Relaxed structures from a DFT study of a Si vacancy near the interface of SiO2 on Si(001) (model 3)

They can include metastable forms and reference structures, such as a clean host or a free molecule. Learned potentials proposed many of the starting structures, and made any amorphous part.

A periodic cell (H6O69Si132, charge +1, net moment 1 μB), relaxed in r2SCAN:
207
Lattice="10.8886 0 0 0 10.8886 0 0.5359 0.1607 30.0152" pbc="T T T"
O 8.352 2.705 0.314
Si 9.082 9.025 0.548
Si 1.263 1.174 0.72
Si 4.222 4.195 0.663
Si 7.432 7.286 0.747
Si 4.105 9.391 0.684
Si 7.237 1.571 0.761
O 10.559 8.343 0.812
Si 9.457 3.758 0.929
O 1.576 6.617 1.506
Si 5.608 2.793 2.03
Si 8.35 5.496 2.031
Si 5.636 8.172 1.985
Si 8.338 10.776 2.029
Si 2.846 10.855 1.992
Si 2.712 5.509 2.058
Si 0.487 7.727 2.097
Si 0.128 2.592 2.192
Si 4.244 1.348 3.341
Si 4.292 6.743 3.341
Si 1.532 4.005 3.444
Si 6.995 4.098 3.406
Si 1.571 9.418 3.364
Si 6.939 9.515 3.426
Si 9.677 1.195 3.474
Si 9.765 6.688 3.472
Si 8.334 2.661 4.746
Si 2.948 8.106 4.74
Si 8.356 8.126 4.735
Si 2.914 2.662 4.769
Si 0.186 5.334 4.843
Si 5.618 5.413 4.764
Si 0.193 10.746 4.768
Si 5.585 10.879 4.754
Si 1.53 1.28 6.101
Si 6.955 1.34 6.118
Si 4.258 4.053 6.123
Si 1.565 6.758 6.117
Si 6.988 6.776 6.113
Si 4.255 9.491 6.119
Si 9.695 9.455 6.143
Si 9.692 3.982 6.154
Si 0.175 2.631 7.491
Si 5.615 2.702 7.482
Si 2.906 5.408 7.495
Si 8.336 5.387 7.467
Si 0.182 8.103 7.476
Si 5.622 8.141 7.476
Si 2.883 10.836 7.476
Si 8.331 10.857 7.47
Si 4.237 1.339 8.809
Si 1.538 4.022 8.827
Si 6.979 4.053 8.85
Si 9.708 6.741 8.82
Si 1.52 9.48 8.839
Si 6.962 9.511 8.839
Si 9.685 1.308 8.868
Si 4.263 6.783 8.856
Si 8.331 8.113 10.148
Si 2.909 2.69 10.198
Si 8.329 2.696 10.222
Si 5.631 5.42 10.207
Si 11.064 5.379 10.177
Si 2.883 8.145 10.211
Si 11.056 10.833 10.212
Si 5.584 10.896 10.175
Si 1.548 1.324 11.547
Si 1.531 6.733 11.541
Si 9.66 9.457 11.523
Si 4.225 9.561 11.549
Si 6.905 1.37 11.567
Si 4.272 4.062 11.565
Si 9.709 4.059 11.575
Si 6.995 6.785 11.561
Si 5.611 8.198 12.841
Si 8.246 10.817 12.823
Si 11.093 2.686 12.891
Si 2.933 5.423 12.921
Si 8.355 5.429 12.948
Si 10.992 8.052 12.856
Si 5.594 2.753 13.007
Si 2.883 10.899 12.975
Si 9.621 1.294 14.085
Si 1.457 9.409 14.149
Si 4.297 6.877 14.226
Si 1.586 4.039 14.266
Si 6.916 9.512 14.271
Si 4.228 1.402 14.401
Si 6.994 4.144 14.368
Si 9.69 6.77 14.361
Si 10.909 10.734 15.397
Si 8.409 2.663 15.55
Si 11.129 5.382 15.631
Si 2.837 8.161 15.553
Si 5.777 5.748 15.668
Si 8.291 8.19 15.656
Si 5.616 10.902 15.684
Si 3.071 2.957 15.791
O 1.094 0.872 16.099
Si 10.136 3.632 16.81
Si 7.296 1.144 16.942
Si 4.233 4.622 16.892
Si 1.813 6.559 16.939
Si 4.019 9.654 16.887
Si 9.43 9.754 16.923
Si 0.843 1.987 17.247
O 2.361 2.578 17.283
Si 6.91 7.151 17.25
O 3.033 5.598 17.469
O 8.37 10.898 17.462
H 3.111 10.591 17.607
O 6.782 1.992 18.244
O 5.035 4.002 18.168
H 9.736 3.993 18.183
O 1.101 7.205 18.26
O 10.019 9.001 18.26
Si 5.384 8.579 18.388
O 11.194 1.173 18.546
Si 6.345 3.408 18.888
O 7.581 4.465 18.909
O 9.569 6.441 18.961
Si 10.629 7.678 18.979
Si 7.984 6.042 19.086
O 5.998 9.848 19.271
O 4.72 7.573 19.52
Si 10.894 1.236 20.125
O 5.885 3.129 20.402
O 9.303 1.19 20.5
O 11.009 8.128 20.494
O 0.633 2.623 20.641
O 7.655 6.396 20.658
Si 5.63 10.442 20.737
O 4.64 0.831 20.771
O 0.666 10.788 20.784
O 3.243 3.028 20.889
Si 4.499 7.724 21.116
Si 4.688 2.395 21.188
O 1.554 4.997 21.362
Si 10.892 9.45 21.416
O 7.001 10.941 21.425
Si 1.775 3.376 21.482
O 2.973 7.324 21.476
O 4.877 9.246 21.549
Si 8.569 0.285 21.634
O 9.312 9.736 21.679
O 5.442 6.716 21.954
Si 6.952 6.181 22.093
Si 2.275 6.111 22.283
O 6.956 4.633 22.591
O 5.091 2.646 22.749
O 0.719 9.189 22.839
O 1.582 2.833 22.995
O 8.751 1.022 23.073
O 3.425 5.297 23.091
O 7.662 7.074 23.256
O 1.286 6.698 23.418
Si 6.131 3.604 23.536
H 2.135 3.209 23.685
Si 0.618 8.056 23.974
O 9.981 7.699 24.312
Si 7.978 1.287 24.45
O 7.118 2.643 24.38
O 5.336 4.496 24.638
Si 3.886 5.191 24.619
Si 8.477 7.3 24.614
O 7.087 10.87 24.838
O 2.767 4.196 25.273
O 3.934 6.635 25.331
O 1.301 8.582 25.328
O 8.483 5.848 25.425
O 9.101 1.613 25.597
O 7.868 8.44 25.596
O 5.355 8.892 25.694
H 2.736 10.612 25.815
Si 6.794 9.637 25.858
O 0.716 2.609 25.952
Si 4.468 7.725 26.405
Si 2.077 9.46 26.439
Si 1.973 3.504 26.47
Si 10.172 2.212 26.589
Si 8.683 5.313 26.901
O 9.652 3.81 27.132
O 3.201 8.463 27.096
O 2.949 2.583 27.348
O 6.878 10.305 27.333
O 4.965 4.23 27.399
O 1.325 4.702 27.382
O 5.357 6.891 27.489
O 1.043 10.005 27.562
O 7.353 5.136 27.726
O 9.873 6.099 27.703
O 5.286 1.541 27.767
O 10.378 1.263 27.857
Si 4.388 2.85 28.052
Si 10.798 4.826 28.089
Si 5.79 5.452 28.08
Si 6.176 0.354 28.454
Si 10.942 10.778 28.575
O 9.723 9.807 29.026
O 7.296 1.088 29.345
H 7.615 7.086 29.367
O 5.241 10.301 29.36
O 4.233 3.183 29.626
O 10.841 4.431 29.6
H 2.336 2.152 29.652
O 5.591 5.398 29.681
O 0.773 0.308 29.95

A periodic cell (H6O69Si132, charge +2), relaxed in HSE06:
207
Lattice="10.8886 0 0 0 10.8886 0 0.5359 0.1607 30.0152" pbc="T T T"
O 8.364 2.725 0.327
Si 9.109 9.04 0.559
Si 1.252 1.177 0.703
Si 4.229 4.208 0.664
Si 7.256 1.593 0.754
Si 7.48 7.284 0.759
O 10.581 8.364 0.843
Si 9.475 3.772 0.924
Si 4.396 9.667 0.987
O 1.617 6.648 1.515
Si 5.616 2.799 2.024
Si 8.364 5.488 2.05
Si 8.346 10.789 2.024
Si 2.722 5.511 2.068
Si 0.497 7.72 2.115
Si 5.7 8.091 2.068
Si 2.774 10.885 2.075
Si 0.135 2.594 2.187
Si 4.28 1.357 3.372
Si 1.537 4.003 3.446
Si 7.002 4.092 3.415
Si 4.275 6.719 3.396
Si 1.562 9.384 3.424
Si 9.687 1.2 3.477
Si 9.779 6.676 3.484
Si 6.967 9.544 3.459
Si 8.37 8.114 4.746
Si 2.912 2.663 4.779
Si 8.343 2.659 4.752
Si 5.634 5.397 4.786
Si 2.958 8.1 4.788
Si 0.188 10.751 4.787
Si 5.591 10.876 4.788
Si 0.195 5.323 4.855
Si 1.533 1.278 6.112
Si 6.968 1.344 6.133
Si 4.263 4.043 6.136
Si 1.564 6.743 6.138
Si 6.995 6.774 6.125
Si 4.263 9.49 6.149
Si 9.696 3.977 6.163
Si 9.693 9.456 6.155
Si 0.177 2.628 7.499
Si 5.62 2.697 7.492
Si 2.909 5.397 7.507
Si 8.342 5.383 7.472
Si 0.18 8.098 7.482
Si 5.631 8.135 7.49
Si 2.883 10.837 7.489
Si 8.333 10.853 7.482
Si 4.239 1.337 8.815
Si 1.538 4.016 8.835
Si 9.708 6.737 8.825
Si 1.517 9.477 8.841
Si 6.966 9.509 8.848
Si 9.688 1.305 8.873
Si 6.981 4.053 8.852
Si 4.266 6.777 8.86
Si 8.333 8.109 10.149
Si 2.91 2.686 10.199
Si 8.328 2.692 10.221
Si 5.632 5.415 10.207
Si 11.064 5.377 10.177
Si 2.879 8.139 10.207
Si 11.055 10.829 10.211
Si 5.585 10.893 10.177
Si 1.548 1.319 11.54
Si 1.529 6.731 11.539
Si 9.66 9.455 11.518
Si 4.22 9.558 11.54
Si 6.903 1.369 11.565
Si 4.271 4.059 11.559
Si 9.706 4.057 11.567
Si 6.993 6.784 11.555
Si 10.99 8.052 12.85
Si 5.604 8.194 12.826
Si 8.243 10.811 12.813
Si 11.09 2.683 12.873
Si 2.933 5.419 12.911
Si 8.35 5.426 12.935
Si 5.589 2.75 12.999
Si 2.88 10.894 12.965
Si 9.62 1.293 14.064
Si 1.455 9.41 14.14
Si 1.579 4.034 14.245
Si 4.293 6.874 14.212
Si 9.68 6.77 14.344
Si 6.907 9.508 14.254
Si 4.221 1.397 14.387
Si 6.986 4.145 14.352
Si 10.898 10.733 15.381
Si 8.404 2.662 15.518
Si 2.837 8.159 15.536
Si 11.125 5.381 15.597
Si 8.27 8.178 15.638
Si 5.77 5.746 15.651
Si 5.611 10.897 15.663
Si 3.053 2.95 15.774
O 1.069 0.86 16.107
Si 10.125 3.638 16.771
Si 7.29 1.146 16.912
Si 4.22 4.616 16.867
Si 1.804 6.554 16.911
Si 4.019 9.651 16.87
Si 9.41 9.746 16.891
Si 0.822 1.992 17.236
Si 6.896 7.145 17.242
O 2.341 2.577 17.257
O 3.022 5.593 17.434
O 8.359 10.896 17.422
H 3.107 10.592 17.573
O 5.033 4.002 18.134
H 9.706 4.019 18.132
O 6.779 2.003 18.204
O 1.081 7.197 18.222
O 10.007 8.989 18.216
Si 5.373 8.577 18.382
O 11.162 1.214 18.548
Si 6.333 3.407 18.863
O 7.567 4.465 18.899
O 9.555 6.444 18.945
Si 10.617 7.677 18.948
Si 7.977 6.037 19.079
O 5.982 9.844 19.263
O 4.71 7.575 19.512
Si 10.873 1.251 20.127
O 5.86 3.119 20.369
O 9.289 1.2 20.522
O 11.007 8.143 20.452
O 7.655 6.389 20.649
O 0.611 2.63 20.655
Si 5.619 10.435 20.73
O 4.633 0.823 20.768
O 0.651 10.798 20.761
O 3.225 3.014 20.889
Si 4.496 7.723 21.108
Si 4.675 2.388 21.169
O 1.55 4.991 21.368
Si 10.885 9.456 21.382
O 6.992 10.925 21.418
Si 1.763 3.372 21.486
O 2.974 7.315 21.47
O 4.866 9.243 21.542
Si 8.557 0.27 21.633
O 9.306 9.729 21.652
O 5.449 6.726 21.945
Si 6.954 6.183 22.082
Si 2.266 6.113 22.277
O 6.949 4.637 22.584
O 5.089 2.648 22.725
O 0.707 9.191 22.807
O 1.576 2.831 23
O 8.728 0.969 23.093
O 3.412 5.306 23.094
O 7.671 7.068 23.251
O 1.273 6.708 23.404
Si 6.124 3.602 23.514
H 2.154 3.185 23.675
Si 0.613 8.07 23.948
O 9.98 7.728 24.321
O 7.108 2.638 24.358
Si 7.964 1.286 24.456
O 5.327 4.482 24.625
Si 3.884 5.183 24.609
Si 8.48 7.313 24.604
O 7.068 10.895 24.912
O 2.774 4.189 25.279
O 3.934 6.617 25.339
O 1.309 8.607 25.293
O 8.497 5.868 25.429
O 9.09 1.642 25.594
O 7.855 8.446 25.591
O 5.343 8.875 25.711
H 2.751 10.619 25.831
Si 6.775 9.626 25.876
O 0.719 2.611 25.967
Si 4.451 7.708 26.407
Si 2.076 9.459 26.42
Si 1.975 3.509 26.469
Si 10.168 2.22 26.581
Si 8.696 5.333 26.898
O 9.66 3.823 27.137
O 3.185 8.452 27.093
O 2.949 2.599 27.364
O 5.022 4.188 27.418
O 1.331 4.704 27.386
O 6.818 10.253 27.384
O 5.323 6.873 27.508
O 1.038 9.995 27.549
O 7.371 5.177 27.735
O 9.885 6.107 27.709
O 10.366 1.253 27.84
O 5.233 1.495 27.842
Si 4.38 2.848 28.073
Si 10.803 4.83 28.082
Si 5.802 5.445 28.081
Si 6.2 0.362 28.482
Si 10.943 10.776 28.55
O 9.736 9.805 29.038
O 7.33 1.123 29.325
H 7.594 7.101 29.4
O 5.345 10.335 29.539
O 4.211 3.21 29.64
O 10.848 4.446 29.599
H 2.412 2.11 29.657
O 5.602 5.4 29.686
O 0.78 0.316 29.925

A periodic cell (H6O69Si132, charge +1, net moment 1 μB), relaxed in HSE06:
207
Lattice="10.8886 0 0 0 10.8886 0 0.5359 0.1607 30.0152" pbc="T T T"
O 2.302 8.671 0.009
O 8.392 2.602 0.21
H 2.171 2.816 0.431
Si 3.664 9.452 0.541
Si 6.562 6.575 0.702
Si 7.49 1.342 0.779
Si 1.453 1.578 0.777
Si 9.376 3.787 0.823
Si 4.626 4.029 0.799
Si 5.261 8.148 1.859
Si 2.769 0.121 2.042
Si 2.953 5.229 1.992
Si 8.151 5.414 2.012
Si 10.481 8.776 1.988
Si 5.883 2.583 2.142
Si 8.62 10.562 2.102
Si 10.829 2.613 2.185
Si 9.561 6.916 3.223
Si 6.825 9.462 3.229
Si 1.427 4.033 3.335
Si 4.227 1.395 3.366
Si 4.084 6.775 3.352
Si 1.347 9.636 3.363
Si 6.946 4.103 3.537
Si 9.565 1.26 3.569
Si 10.961 5.507 4.602
Si 2.825 2.732 4.728
Si 8.163 8.139 4.677
Si 2.708 8.174 4.657
Si 5.545 10.857 4.674
Si 5.485 5.47 4.76
Si 8.264 2.709 4.854
Si 0.107 10.899 4.882
Si 4.137 9.51 6.016
Si 6.855 1.332 6.11
Si 1.482 1.39 6.144
Si 4.14 4.103 6.104
Si 9.67 4.122 6.069
Si 1.399 6.815 6.051
Si 6.87 6.808 6.11
Si 9.547 9.497 6.081
Si 5.506 2.722 7.439
Si 8.262 5.435 7.425
Si 2.773 5.47 7.438
Si 10.927 8.149 7.423
Si 5.493 8.185 7.429
Si 2.827 10.875 7.436
Si 10.999 2.76 7.464
Si 8.231 10.881 7.461
Si 4.156 1.369 8.792
Si 9.607 1.375 8.8
Si 1.458 4.098 8.826
Si 6.899 4.074 8.785
Si 4.149 6.823 8.805
Si 9.607 6.788 8.799
Si 1.422 9.516 8.767
Si 6.85 9.541 8.809
Si 5.542 5.448 10.136
Si 8.227 8.15 10.117
Si 10.975 10.884 10.141
Si 2.826 2.729 10.164
Si 8.242 2.727 10.175
Si 10.973 5.438 10.16
Si 2.78 8.187 10.159
Si 5.503 10.931 10.157
Si 1.467 1.351 11.496
Si 6.839 1.397 11.538
Si 4.206 4.089 11.518
Si 9.623 4.088 11.529
Si 1.453 6.781 11.513
Si 6.903 6.804 11.511
Si 9.58 9.502 11.464
Si 4.134 9.587 11.505
Si 11.009 2.707 12.833
Si 10.912 8.102 12.814
Si 5.527 8.219 12.789
Si 8.179 10.842 12.794
Si 2.869 5.455 12.867
Si 8.268 5.452 12.897
Si 2.802 10.926 12.927
Si 5.524 2.777 12.967
Si 9.561 1.314 14.053
Si 1.387 9.445 14.115
Si 1.519 4.054 14.186
Si 4.24 6.892 14.184
Si 6.841 9.52 14.227
Si 6.926 4.162 14.327
Si 9.612 6.795 14.3
Si 4.162 1.407 14.351
Si 10.84 10.755 15.379
Si 8.338 2.677 15.506
Si 11.061 5.39 15.542
Si 2.78 8.179 15.494
Si 5.728 5.766 15.631
Si 8.207 8.186 15.616
Si 5.542 10.902 15.648
Si 3.008 2.982 15.709
O 1.011 0.862 16.13
Si 10.074 3.65 16.743
Si 4.176 4.63 16.83
Si 1.751 6.558 16.843
Si 7.224 1.155 16.901
Si 3.972 9.629 16.869
Si 9.347 9.751 16.873
Si 0.796 2.027 17.231
O 2.308 2.621 17.197
Si 6.873 7.128 17.241
O 2.969 5.605 17.379
O 8.302 10.909 17.401
H 3.062 10.561 17.588
O 4.97 4.003 18.103
H 9.663 4.051 18.099
O 1.023 7.204 18.143
O 6.704 2 18.197
O 9.942 8.983 18.194
Si 5.347 8.537 18.369
O 0.333 1.309 18.596
Si 6.258 3.407 18.858
O 7.505 4.453 18.881
O 9.521 6.428 18.913
Si 10.576 7.667 18.906
Si 7.952 6.009 19.112
O 5.962 9.811 19.225
O 4.75 7.514 19.515
Si 10.921 1.231 20.17
O 5.787 3.142 20.364
O 11.022 8.102 20.396
O 9.323 1.142 20.479
O 7.721 6.29 20.712
Si 5.643 10.384 20.711
O 0.69 10.739 20.722
O 4.674 0.781 20.758
O 0.651 2.551 20.835
O 3.244 2.912 21.134
Si 4.562 7.655 21.121
Si 4.726 2.32 21.253
Si 10.924 9.398 21.351
O 7.037 10.848 21.36
O 3.059 7.195 21.486
O 4.893 9.193 21.524
Si 8.595 0.211 21.595
O 1.593 4.913 21.556
O 9.348 9.67 21.62
Si 1.779 3.292 21.705
O 5.541 6.701 21.97
Si 7.026 6.12 22.167
Si 2.394 6.038 22.391
O 6.976 4.578 22.677
O 0.782 9.109 22.745
O 5.301 2.468 22.763
O 8.786 0.929 23.02
O 1.549 2.782 23.22
O 3.555 5.223 23.178
O 7.742 6.99 23.341
O 1.496 6.719 23.539
Si 6.253 3.463 23.61
H 1.954 3.248 23.952
Si 0.709 8.059 23.958
O 10.095 7.619 24.253
O 7.308 2.564 24.437
Si 8.229 1.24 24.484
O 5.354 4.223 24.728
Si 4.019 5.117 24.704
Si 8.627 7.189 24.677
O 7.382 10.841 25.022
H 3.318 10.29 25.054
O 4.312 6.568 25.332
O 1.321 8.735 25.283
O 9.519 1.542 25.412
O 2.795 4.399 25.486
O 8.665 5.756 25.465
O 8.101 8.361 25.687
O 5.622 8.828 25.688
Si 2.474 9.589 26.024
Si 7.044 9.564 25.95
O 0.84 2.91 26.333
Si 4.694 7.709 26.393
Si 10.256 2.281 26.629
Si 2.123 3.765 26.802
Si 9.01 5.162 26.923
O 3.374 8.504 26.881
O 9.326 3.572 27.012
O 1.826 10.708 27.002
O 3.23 2.792 27.474
O 5.424 4.256 27.512
O 10.254 6.013 27.512
O 6.957 10.14 27.477
O 5.461 6.928 27.634
O 10.491 1.106 27.746
O 5.497 1.503 27.754
O 1.748 4.942 27.852
O 7.717 5.455 27.866
Si 4.721 2.885 28.051
Si 6.15 5.552 28.113
Si 0.851 0.174 28.238
Si 6.172 0.217 28.51
Si 0.521 5.696 28.597
O 11.358 9.623 28.901
O 1.024 7.053 29.304
O 5.018 10.263 29.286
O 1.598 1.024 29.379
H 7.737 7.359 29.535
O 7.248 0.804 29.555
O 4.714 3.172 29.639
O 10.783 4.657 29.662
O 6.045 5.497 29.85
Si 1.21 8.558 29.903

A periodic cell (H6O69Si132), relaxed in HSE06:
207
Lattice="10.8886 0 0 0 10.8886 0 0.5359 0.1607 30.0152" pbc="T T T"
O 8.405 2.606 0.227
H 2.168 2.812 0.443
Si 3.661 9.45 0.551
Si 6.549 6.58 0.714
Si 7.479 1.362 0.799
Si 1.44 1.587 0.8
Si 9.383 3.798 0.838
Si 4.509 4.08 0.867
Si 2.757 5.423 1.749
Si 5.237 8.131 1.886
Si 8.144 5.417 2.021
Si 10.491 8.76 1.999
Si 2.766 0.121 2.05
Si 5.851 2.613 2.126
Si 8.617 10.568 2.103
Si 10.852 2.655 2.215
Si 9.576 6.898 3.231
Si 6.825 9.451 3.227
Si 1.522 4.082 3.286
Si 4.038 6.686 3.301
Si 4.233 1.395 3.372
Si 1.359 9.618 3.369
Si 6.94 4.095 3.542
Si 9.579 1.266 3.561
Si 0.105 5.478 4.584
Si 2.735 8.139 4.634
Si 2.817 2.737 4.718
Si 5.475 5.478 4.746
Si 8.169 8.129 4.674
Si 5.549 10.847 4.672
Si 8.27 2.704 4.85
Si 0.115 10.895 4.876
Si 1.406 6.808 6.039
Si 4.142 9.491 6.005
Si 6.861 1.324 6.105
Si 1.496 1.384 6.137
Si 4.151 4.092 6.095
Si 9.684 4.115 6.057
Si 6.872 6.793 6.102
Si 9.554 9.491 6.074
Si 5.512 2.715 7.434
Si 8.274 5.428 7.415
Si 2.781 5.461 7.426
Si 10.936 8.141 7.415
Si 5.502 8.175 7.422
Si 2.832 10.859 7.427
Si 11.006 2.749 7.456
Si 8.238 10.872 7.455
Si 4.163 1.357 8.783
Si 9.614 1.367 8.794
Si 1.466 4.09 8.817
Si 6.909 4.066 8.777
Si 4.156 6.813 8.797
Si 9.615 6.78 8.792
Si 1.431 9.507 8.762
Si 6.857 9.531 8.803
Si 5.55 5.439 10.128
Si 8.235 8.141 10.111
Si 10.982 10.875 10.135
Si 2.833 2.72 10.155
Si 8.25 2.72 10.17
Si 10.981 5.43 10.154
Si 2.788 8.177 10.154
Si 5.51 10.923 10.151
Si 1.474 1.344 11.49
Si 6.847 1.389 11.533
Si 4.213 4.08 11.51
Si 9.63 4.081 11.523
Si 1.46 6.773 11.508
Si 6.909 6.797 11.505
Si 9.587 9.494 11.459
Si 4.141 9.579 11.499
Si 11.017 2.701 12.828
Si 10.919 8.095 12.81
Si 5.534 8.212 12.784
Si 8.188 10.835 12.79
Si 2.877 5.446 12.861
Si 8.275 5.445 12.892
Si 2.808 10.919 12.922
Si 5.531 2.77 12.961
Si 9.57 1.309 14.05
Si 1.392 9.44 14.112
Si 1.526 4.048 14.182
Si 4.246 6.885 14.18
Si 6.847 9.514 14.222
Si 4.168 1.401 14.346
Si 6.931 4.156 14.322
Si 9.617 6.788 14.296
Si 10.845 10.748 15.377
Si 8.344 2.671 15.502
Si 11.068 5.383 15.539
Si 2.785 8.172 15.491
Si 5.732 5.76 15.629
Si 8.21 8.178 15.614
Si 5.549 10.897 15.644
Si 3.013 2.975 15.706
O 1.012 0.846 16.147
Si 10.08 3.644 16.74
Si 4.181 4.624 16.826
Si 1.756 6.552 16.841
Si 7.23 1.15 16.897
Si 3.977 9.624 16.863
Si 9.35 9.743 16.867
Si 0.802 2.023 17.233
O 2.314 2.615 17.196
Si 6.874 7.124 17.242
O 2.974 5.598 17.381
O 8.308 10.903 17.401
H 3.069 10.556 17.585
O 4.974 3.997 18.102
H 9.67 4.045 18.097
O 1.027 7.195 18.145
O 6.712 1.996 18.196
O 9.949 8.979 18.191
Si 5.346 8.534 18.367
O 0.344 1.319 18.61
Si 6.264 3.402 18.856
O 7.509 4.45 18.884
O 9.524 6.427 18.917
Si 10.581 7.664 18.904
Si 7.953 6.008 19.114
O 5.96 9.809 19.227
O 4.743 7.516 19.517
Si 10.926 1.233 20.181
O 5.791 3.137 20.362
O 11.025 8.103 20.394
O 9.326 1.143 20.483
O 7.723 6.29 20.714
Si 5.643 10.383 20.711
O 0.691 10.738 20.729
O 4.675 0.782 20.761
O 0.653 2.55 20.856
O 3.247 2.914 21.13
Si 4.559 7.655 21.123
Si 4.73 2.322 21.255
Si 10.922 9.395 21.355
O 7.038 10.847 21.357
O 3.057 7.195 21.494
O 4.891 9.194 21.525
Si 8.596 0.211 21.597
O 1.597 4.912 21.57
O 9.346 9.668 21.614
Si 1.788 3.293 21.718
O 5.542 6.702 21.967
Si 7.028 6.123 22.172
Si 2.396 6.04 22.407
O 6.976 4.581 22.678
O 0.774 9.106 22.75
O 5.301 2.474 22.763
O 8.786 0.927 23.021
O 1.573 2.779 23.232
O 3.558 5.23 23.192
O 7.739 6.998 23.342
O 1.49 6.722 23.546
Si 6.253 3.467 23.616
H 1.963 3.247 23.972
Si 0.701 8.06 23.971
O 10.087 7.619 24.259
O 7.311 2.564 24.431
Si 8.23 1.238 24.489
O 5.355 4.226 24.731
Si 4.018 5.117 24.724
Si 8.616 7.192 24.688
O 7.377 10.842 25.016
H 3.301 10.304 25.074
O 4.306 6.57 25.343
O 1.315 8.742 25.289
O 9.523 1.542 25.408
O 2.792 4.389 25.489
O 8.644 5.758 25.465
O 8.094 8.372 25.689
O 5.615 8.832 25.689
Si 2.464 9.596 26.046
Si 7.034 9.574 25.96
O 0.834 2.912 26.337
Si 4.693 7.712 26.408
Si 10.25 2.283 26.637
Si 2.118 3.767 26.817
Si 8.993 5.161 26.928
O 3.369 8.506 26.884
O 9.307 3.569 26.999
O 1.81 10.706 27.024
O 3.225 2.8 27.488
O 5.405 4.276 27.533
O 10.246 6.007 27.492
O 6.944 10.165 27.475
O 5.467 6.941 27.639
O 10.477 1.108 27.747
O 5.487 1.525 27.782
O 1.735 4.954 27.843
O 7.705 5.457 27.867
Si 4.709 2.907 28.093
Si 6.141 5.562 28.151
Si 0.835 0.182 28.265
Si 6.171 0.237 28.531
Si 11.398 5.708 28.595
O 11.331 9.64 28.928
O 0.995 7.087 29.254
O 5.029 10.269 29.301
O 1.577 1.048 29.39
O 7.263 0.818 29.555
H 7.746 7.371 29.56
O 4.699 3.2 29.67
O 10.761 4.673 29.652
O 6.045 5.525 29.864
Si 1.207 8.563 29.911
O 2.827 8.876 29.989
